Relaxed structures: BeHg4Te5

Biaxial strain was applied to BeHg4Te5 in the (001) plane. Positive strain is tensile. Indices refer to the conventional cell of the ordered crystal (I-4). The atoms and the rest of the lattice relaxed, so that the only stress is the imposed one.

BeHg4Te5 (I-4), relaxed in r2SCAN (VASP):
{"group": "I-4", "cell": {"a": 10.065, "c": 6.397}, "sites": [["Be", "2a", 0, 0, 0], ["Hg", "8g", 0.1007, 0.2895, 0.502], ["Te", "2d", 0, 0.5, 0.75], ["Te", "8g", 0.0871, 0.8169, 0.2173]]}

BeHg4Te5 (I-4), relaxed in optPBE-vdW (VASP):
{"group": "I-4", "cell": {"a": 10.21, "c": 6.498}, "sites": [["Be", "2a", 0, 0, 0], ["Hg", "8g", 0.0994, 0.2875, 0.5034], ["Te", "2d", 0, 0.5, 0.75], ["Te", "8g", 0.0862, 0.8176, 0.2131]]}

BeHg4Te5 (I-4), +0.8% biaxial strain in the (001) plane, relaxed in r2SCAN (VASP):
{"group": "I-4", "cell": {"a": 10.146, "c": 6.333}, "sites": [["Be", "2a", 0, 0, 0], ["Hg", "8g", 0.1007, 0.2896, 0.5026], ["Te", "2d", 0, 0.5, 0.75], ["Te", "8g", 0.0871, 0.8167, 0.217]]}

BeHg4Te5 (I-4), +0.8% biaxial strain in the (001) plane, relaxed in PBEsol (VASP):
{"group": "I-4", "cell": {"a": 10.053, "c": 6.273}, "sites": [["Be", "2a", 0, 0, 0], ["Hg", "8g", 0.1017, 0.2904, 0.5019], ["Te", "2d", 0, 0.5, 0.75], ["Te", "8g", 0.087, 0.8169, 0.2176]]}

BeHg4Te5 (I-4), +0.8% biaxial strain in the (001) plane, relaxed in optPBE-vdW (VASP):
{"group": "I-4", "cell": {"a": 10.293, "c": 6.43}, "sites": [["Be", "2a", 0, 0, 0], ["Hg", "8g", 0.0996, 0.2876, 0.5042], ["Te", "2d", 0, 0.5, 0.75], ["Te", "8g", 0.0861, 0.8175, 0.2129]]}

BeHg4Te5 (I-4), +1.6% biaxial strain in the (001) plane, relaxed in r2SCAN (VASP):
{"group": "I-4", "cell": {"a": 10.226, "c": 6.269}, "sites": [["Be", "2a", 0, 0, 0], ["Hg", "8g", 0.1006, 0.2896, 0.5032], ["Te", "2d", 0, 0.5, 0.75], ["Te", "8g", 0.0872, 0.8165, 0.2166]]}

BeHg4Te5 (I-4), +1.6% biaxial strain in the (001) plane, relaxed in PBEsol (VASP):
{"group": "I-4", "cell": {"a": 10.133, "c": 6.207}, "sites": [["Be", "2a", 0, 0, 0], ["Hg", "8g", 0.1017, 0.2905, 0.5026], ["Te", "2d", 0, 0.5, 0.75], ["Te", "8g", 0.0869, 0.8167, 0.2173]]}

BeHg4Te5 (I-4), +1.6% biaxial strain in the (001) plane, relaxed in optPBE-vdW (VASP):
{"group": "I-4", "cell": {"a": 10.375, "c": 6.362}, "sites": [["Be", "2a", 0, 0, 0], ["Hg", "8g", 0.0997, 0.2876, 0.505], ["Te", "2d", 0, 0.5, 0.75], ["Te", "8g", 0.086, 0.8173, 0.2124]]}

BeHg4Te5 (I-4), +2.4% biaxial strain in the (001) plane, relaxed in r2SCAN (VASP):
{"group": "I-4", "cell": {"a": 10.307, "c": 6.204}, "sites": [["Be", "2a", 0, 0, 0], ["Hg", "8g", 0.1007, 0.2896, 0.504], ["Te", "2d", 0, 0.5, 0.75], ["Te", "8g", 0.0871, 0.8164, 0.2163]]}

BeHg4Te5 (I-4), +2.4% biaxial strain in the (001) plane, relaxed in PBEsol (VASP):
{"group": "I-4", "cell": {"a": 10.212, "c": 6.142}, "sites": [["Be", "2a", 0, 0, 0], ["Hg", "8g", 0.102, 0.2906, 0.5032], ["Te", "2d", 0, 0.5, 0.75], ["Te", "8g", 0.0868, 0.8165, 0.2171]]}

BeHg4Te5 (I-4), +2.4% biaxial strain in the (001) plane, relaxed in optPBE-vdW (VASP):
{"group": "I-4", "cell": {"a": 10.456, "c": 6.295}, "sites": [["Be", "2a", 0, 0, 0], ["Hg", "8g", 0.0993, 0.2872, 0.5063], ["Te", "2d", 0, 0.5, 0.75], ["Te", "8g", 0.0859, 0.817, 0.2115]]}

BeHg4Te5 (I-4), +2.4% biaxial strain in the (001) plane, other dimensions held, relaxed in r2SCAN (VASP):
{"group": "I-4", "cell": {"a": 10.307, "c": 6.397}, "sites": [["Be", "2a", 0, 0, 0], ["Hg", "8g", 0.1007, 0.2898, 0.5037], ["Te", "2d", 0, 0.5, 0.75], ["Te", "8g", 0.0872, 0.8166, 0.2177]]}

BeHg4Te5 (I-4), +2.4% biaxial strain in the (001) plane, other dimensions held, relaxed in PBEsol (VASP):
{"group": "I-4", "cell": {"a": 10.212, "c": 6.339}, "sites": [["Be", "2a", 0, 0, 0], ["Hg", "8g", 0.1018, 0.291, 0.5026], ["Te", "2d", 0, 0.5, 0.75], ["Te", "8g", 0.0871, 0.8168, 0.2187]]}

BeHg4Te5 (I-4), +2.4% biaxial strain in the (001) plane, other dimensions held, relaxed in optPBE-vdW (VASP):
{"group": "I-4", "cell": {"a": 10.456, "c": 6.498}, "sites": [["Be", "2a", 0, 0, 0], ["Hg", "8g", 0.0995, 0.2877, 0.5052], ["Te", "2d", 0, 0.5, 0.75], ["Te", "8g", 0.086, 0.8177, 0.2134]]}
